Relaxed crystal structures

KMnF3 (I4/mcm), relaxed in r2SCAN+rVV10:
{"group": "I4/mcm", "cell": {"a": 5.842, "c": 8.398}, "sites": [["K", "4b", 0, 0.5, 0.25], ["Mn", "4c", 0, 0, 0], ["F", "4a", 0, 0, 0.25], ["F", "8h", 0.2115, 0.7115, 0]]}

KMnCl3 (Imma), relaxed in r2SCAN+rVV10:
{"group": "Imma", "cell": {"a": 6.977, "b": 9.782, "c": 7.066}, "sites": [["K", "4e", 0, 0.25, 0.5068], ["Mn", "4a", 0, 0, 0], ["Cl", "4e", 0, 0.25, 0.0696], ["Cl", "8g", 0.25, 0.9633, 0.25]]}

K2Mn2OS2 (I4/mmm), relaxed in r2SCAN+rVV10:
{"group": "I4/mmm", "cell": {"a": 4.172, "c": 15.683}, "sites": [["K", "4e", 0, 0, 0.1766], ["Mn", "4c", 0, 0.5, 0], ["S", "4e", 0, 0, 0.388], ["O", "2a", 0, 0, 0]]}

KMnO2 (I-42d), relaxed in r2SCAN+rVV10:
{"group": "I-42d", "cell": {"a": 5.893, "c": 6.542}, "sites": [["K", "4b", 0, 0, 0.5], ["Mn", "4a", 0, 0, 0], ["O", "8d", 0.1366, 0.25, 0.125]]}

KMnHO (I212121), relaxed in r2SCAN+rVV10:
{"group": "I2_12_12_1", "cell": {"a": 5.553, "b": 5.867, "c": 7.476}, "sites": [["K", "4c", 0, 0.25, 0.61], ["Mn", "4c", 0, 0.25, 0.1281], ["O", "4a", 0.1469, 0, 0.25], ["H", "4b", 0.25, 0.3807, 0]]}

KMnHO (Cc), relaxed in r2SCAN+rVV10:
{"group": "Cc", "cell": {"a": 7.515, "b": 8.211, "c": 5.804, "beta": 137.38}, "sites": [["K", "4a", 0.5, 0.8705, 0], ["Mn", "4a", -0.0057, 0.8753, 0.0088], ["O", "4a", 0.0372, 0.9311, 0.3672], ["H", "4a", 0.66, 0.8136, 0.5974]]}

KMn2NS (I4mm), relaxed in r2SCAN+rVV10:
{"group": "I4mm", "cell": {"a": 3.758, "c": 12.62}, "sites": [["K", "2a", 0, 0, 0.714], ["Mn", "4b", 0, 0.5, -0.0157], ["N", "2a", 0, 0, 0.0448], ["S", "2a", 0, 0, 0.3613]]}

KMnHS (Cc), relaxed in r2SCAN+rVV10:
{"group": "Cc", "cell": {"a": 8.701, "b": 8.791, "c": 7.039, "beta": 143.26}, "sites": [["K", "4a", 0.554, 0.8883, 0.09], ["Mn", "4a", 0.0135, 0.852, -0.0136], ["S", "4a", 0.0774, 0.9372, 0.3558], ["H", "4a", 0.6801, 0.8167, 0.5893]]}

NaMnHS (Cc), relaxed in r2SCAN+rVV10:
{"group": "Cc", "cell": {"a": 6.985, "b": 8.795, "c": 6.385, "beta": 137.1}, "sites": [["Na", "4a", 0.554, 0.8777, 0.09], ["Mn", "4a", 0.0275, 0.852, 0.0141], ["S", "4a", 0.1416, 0.9096, 0.4513], ["H", "4a", 0.76, 0.796, 0.6121]]}

KMnHO (Cmce), relaxed in r2SCAN+rVV10:
{"group": "Cmce", "cell": {"a": 5.723, "b": 12.185, "c": 7.098}, "sites": [["K", "8f", 0, 0.3144, 0.0688], ["Mn", "8f", 0, 0.0566, 0.1622], ["O", "8e", 0.25, 0.1452, 0.25], ["H", "8f", 0, 0.085, 0.8934]]}

KMnHO (Cmce), relaxed in r2SCAN+rVV10:
{"group": "Cmce", "cell": {"a": 5.187, "b": 11.953, "c": 7.819}, "sites": [["K", "8f", 0, 0.3219, 0.0877], ["Mn", "8f", 0, 0.046, 0.1488], ["H", "8e", 0.25, 0.1278, 0.25], ["O", "8f", 0, 0.1079, 0.9179]]}

KMnHO (Pca21), relaxed in r2SCAN+rVV10:
{"group": "Pca2_1", "cell": {"a": 6.254, "b": 7.443, "c": 5.442}, "sites": [["K", "4a", 0.5952, 0.3024, 0.2], ["Mn", "4a", 0.1251, 0.1108, 0.1984], ["O", "4a", 0.1283, -0.0033, 0.5251], ["H", "4a", 0.0539, 0.3425, 0.2095]]}
